Relaxed surfaces of MgGeAs2 (I-42d)

Miller indices refer to the conventional cell with roughly a = 6.0 Å, c = 11.0 Å. A slab's termination, or an adsorbate's site, needn't be the most stable one. Unless it was free, the lattice is the bulk crystal's, which may come from another functional.

A (110) slab (12 As, 6 Ge and 6 Mg atoms), relaxed in PBEsol:
24
Lattice="6.9504 0 0 -1.8233 6.707 0 0 0 25.0851" pbc="T T F"
As -0.864 5.831 6.816
As 3.671 2.761 7.25
Mg 3.214 0.147 7.704
Ge 5.863 3.72 7.729
As 0.311 2.464 9.216
Mg -1.736 6.541 9.21
Ge 2.621 3.278 9.38
As 2.77 5.708 9.579
As 3.663 2.366 11.4
Mg -0.836 3.271 11.468
As -0.596 5.896 11.499
Ge 1.723 6.639 11.57
Ge -1.752 6.639 13.516
Mg 2.639 3.271 13.618
As 2.88 5.896 13.586
As 0.188 2.366 13.685
As -0.705 5.708 15.506
Ge -0.855 3.278 15.705
As 3.787 2.464 15.869
Mg 1.739 6.541 15.875
Mg 6.689 0.147 17.382
Ge 2.387 3.72 17.356
As 0.196 2.761 17.836
As 2.612 5.831 18.269

A (102) slab (24 As, 12 Ge and 12 Mg atoms), relaxed in PBEsol:
48
Lattice="5.9696 0 0 0 16.2636 0 0 0 24.6578" pbc="T T F"
As 4.441 2.23 6.83
As 4.098 14.183 6.925
As 4.726 6.072 7.02
As 4.381 9.909 7.285
Mg 5.549 16.204 7.636
Mg 5.614 12.239 7.701
Ge 5.614 3.96 7.796
Ge 5.722 8.036 7.955
Mg 3.138 1.878 9.117
Mg 3.094 5.897 9.129
Ge 3.148 14.077 9.105
Ge 3.036 10.087 9.321
As 1.694 12.099 9.323
As 1.619 15.997 9.303
As 1.452 3.895 9.384
As 1.651 8.053 9.358
As 4.562 14.023 11.122
As 4.719 1.682 11.228
As 4.555 5.631 11.313
As 4.406 9.872 11.335
Ge 0.128 15.918 11.255
Ge 0.092 3.714 11.411
Mg 0.115 11.897 11.404
Mg 0.039 7.802 11.452
Mg 3.024 1.572 13.206
Ge 3.076 5.66 13.247
As 1.57 3.743 13.344
Mg 3.1 13.74 13.254
As 1.421 15.766 13.322
As 1.735 7.691 13.43
Ge 3.113 9.719 13.403
As 1.577 11.614 13.535
As 4.635 1.321 15.3
As 4.436 5.478 15.274
As 4.679 13.538 15.335
Ge 0.051 15.55 15.337
As 4.604 9.64 15.355
Mg 0.109 3.476 15.529
Mg 0.153 7.495 15.54
Ge 0.163 11.561 15.553
Ge 2.737 1.338 16.703
Ge 2.63 5.413 16.862
Mg 2.565 9.433 17.022
Mg 2.629 13.398 16.957
As 1.396 15.728 17.373
As 1.741 3.302 17.637
As 1.113 11.454 17.733
As 1.457 7.144 17.828

A (116) slab (28 As, 14 Ge and 14 Mg atoms), relaxed in PBEsol with the first 24 atoms held:
56
Lattice="8.4423 0 0 0 13.8149 0 0 0 24.9073" pbc="T T F"
Mg 0 6.076 10.534
Ge 4.221 6.076 10.534
Mg 2.111 12.984 10.534
Ge 6.332 12.984 10.534
As 2.004 1.753 10.914
As 0.106 8.66 10.914
As 6.438 1.558 10.999
As 4.115 8.465 10.999
Ge 0 2.207 12.222
Mg 4.221 2.207 12.222
Ge 2.111 9.115 12.222
Mg 6.332 9.115 12.222
As 4.327 4.791 12.601
As 6.226 11.698 12.601
As 8.336 4.596 12.686
As 2.217 11.504 12.686
Mg 2.111 5.245 13.909
Ge 6.332 5.245 13.909
Mg 0 12.153 13.909
Ge 4.221 12.153 13.909
As 0.106 0.921 14.288
As 2.004 7.829 14.288
As 4.115 0.727 14.373
As 6.438 7.634 14.373
As 0.165 2.9 7.236
As 1.946 9.807 7.236
As 4.055 2.561 7.456
As 6.497 9.469 7.456
Ge 5.189 0.554 7.744
Ge 5.364 7.462 7.744
Mg 7.952 0.491 7.764
Mg 2.601 7.399 7.764
Mg 6.435 3.152 8.711
Mg 4.118 10.059 8.711
Ge 2 2.937 8.751
Ge 0.11 9.845 8.751
As 6.233 5.74 9.241
As 4.32 12.647 9.241
As 2.201 5.35 9.338
As 8.351 12.257 9.338
Ge 2.051 1.199 15.64
Mg 6.34 1.374 15.64
Ge 0.059 8.107 15.64
Mg 4.213 8.281 15.64
As 1.962 3.617 16.057
As 6.033 4.019 16.065
As 0.149 10.524 16.057
As 4.52 10.926 16.065
Ge 3.831 4.865 16.749
Ge 6.721 11.772 16.749
Mg 8.327 4.927 16.946
Mg 2.226 11.834 16.946
As 7.299 0.03 17.76
As 1.301 0.257 17.825
As 3.253 6.938 17.76
As 0.81 7.165 17.825

A (001) slab (24 As, 12 Ge and 12 Mg atoms), relaxed in PBEsol:
48
Lattice="5.9696 0 0 0 11.9392 0 0 0 30.8854" pbc="T T F"
As 4.03 2.327 7.031
As 2.015 3.773 7.077
Ge 0.021 3.034 8.476
Mg 3.289 0.503 8.698
Mg 2.734 5.676 8.696
Ge 5.093 8.199 8.962
As 4.724 10.461 9.708
As 1.256 1.491 9.948
As 4.741 4.565 9.945
As 1.297 7.54 9.901
Mg 3.022 3.004 11.22
Mg 3.011 9.02 11.222
Ge 0.039 11.855 11.309
Ge 0.103 5.98 11.367
As 4.483 1.297 12.623
As 1.566 4.604 12.719
As 4.509 7.347 12.654
As 1.528 10.536 12.72
Mg 0.016 2.94 14.006
Ge 3.005 -0.001 14.069
Ge 3.055 5.972 14.064
Mg 0.021 8.935 14.106
As 1.65 1.492 15.443
As 4.384 4.448 15.424
As 1.709 7.462 15.443
As 4.384 10.476 15.462
Ge 3.005 2.985 16.816
Mg 0.021 5.989 16.78
Ge 3.055 8.952 16.822
Mg 0.016 0.045 16.88
As 1.528 4.388 18.166
As 4.509 7.576 18.231
As 1.566 10.32 18.167
As 4.483 1.688 18.263
Ge 0.103 8.944 19.518
Ge 0.039 3.069 19.577
Mg 3.011 5.904 19.664
Mg 3.022 11.92 19.666
As 1.256 1.494 20.937
As 4.741 10.359 20.94
As 1.297 7.384 20.985
As 4.724 4.463 21.178
Ge 5.093 6.725 21.923
Mg 3.289 2.482 22.188
Mg 2.734 9.248 22.19
Ge 0.021 11.89 22.409
As 2.015 11.151 23.809
As 4.03 0.658 23.854

A (103) slab (32 As, 16 Ge and 16 Mg atoms), relaxed in PBEsol with the first 22 atoms held:
64
Lattice="5.9696 0 0 0 21.0401 0 0 0 26.8534" pbc="T T F"
Mg 2.985 7.246 11.468
Mg 0 17.766 11.468
As 1.342 9.241 11.86
As 4.327 19.761 11.86
Mg 0 0.715 12.252
Mg 2.985 11.236 12.252
As 4.477 2.838 12.565
As 1.492 13.358 12.565
Ge 0 4.705 13.035
Ge 2.985 15.225 13.035
As 4.627 6.7 13.427
As 1.643 17.22 13.427
Ge 0 8.695 13.818
Ge 2.985 19.215 13.818
As 1.492 0.042 14.289
As 4.477 10.562 14.289
Mg 2.985 2.165 14.602
Mg 0 12.685 14.602
As 1.342 4.159 14.993
As 4.327 14.68 14.993
Mg 2.985 6.154 15.385
Mg 0 16.674 15.385
As 2.368 5.583 7.447
As 1.466 9.809 7.861
As 4.324 20.658 7.948
Ge 2.826 7.82 8.279
As 1.067 14.225 8.418
As 4.01 4.127 8.613
Ge 5.193 18.479 8.604
Mg 5.44 1.783 8.725
Mg 2.582 12.12 8.682
Mg 0.168 5.601 9.011
Mg 2.687 16.012 9.347
As 1.509 18.4 9.326
As 4.779 7.757 9.583
Ge 0.056 9.815 9.881
Ge 2.898 20.358 9.88
As 1.58 1.376 10.27
As 4.642 11.776 10.257
Ge 0.107 13.765 10.568
Ge 2.971 3.355 10.715
As 1.458 5.159 11.188
As 4.522 15.608 11.152
As 1.537 8.312 15.702
As 4.443 18.762 15.666
Ge 5.956 20.566 16.138
Ge 3.092 10.155 16.285
As 4.565 1.504 16.584
As 1.658 12.144 16.596
Ge 5.882 3.562 16.973
Ge 3.041 14.105 16.973
As 1.794 16.163 17.271
As 4.493 5.52 17.527
Mg 5.672 7.908 17.507
Mg 3.153 18.32 17.843
Mg 2.455 1.097 18.128
Ge 2.208 5.441 18.249
Mg 5.567 11.801 18.171
As 1.025 19.793 18.241
As 4.052 9.696 18.435
Ge 5.811 16.1 18.574
As 1.339 3.262 18.905
As 4.451 14.111 18.992
As 5.353 18.338 19.406
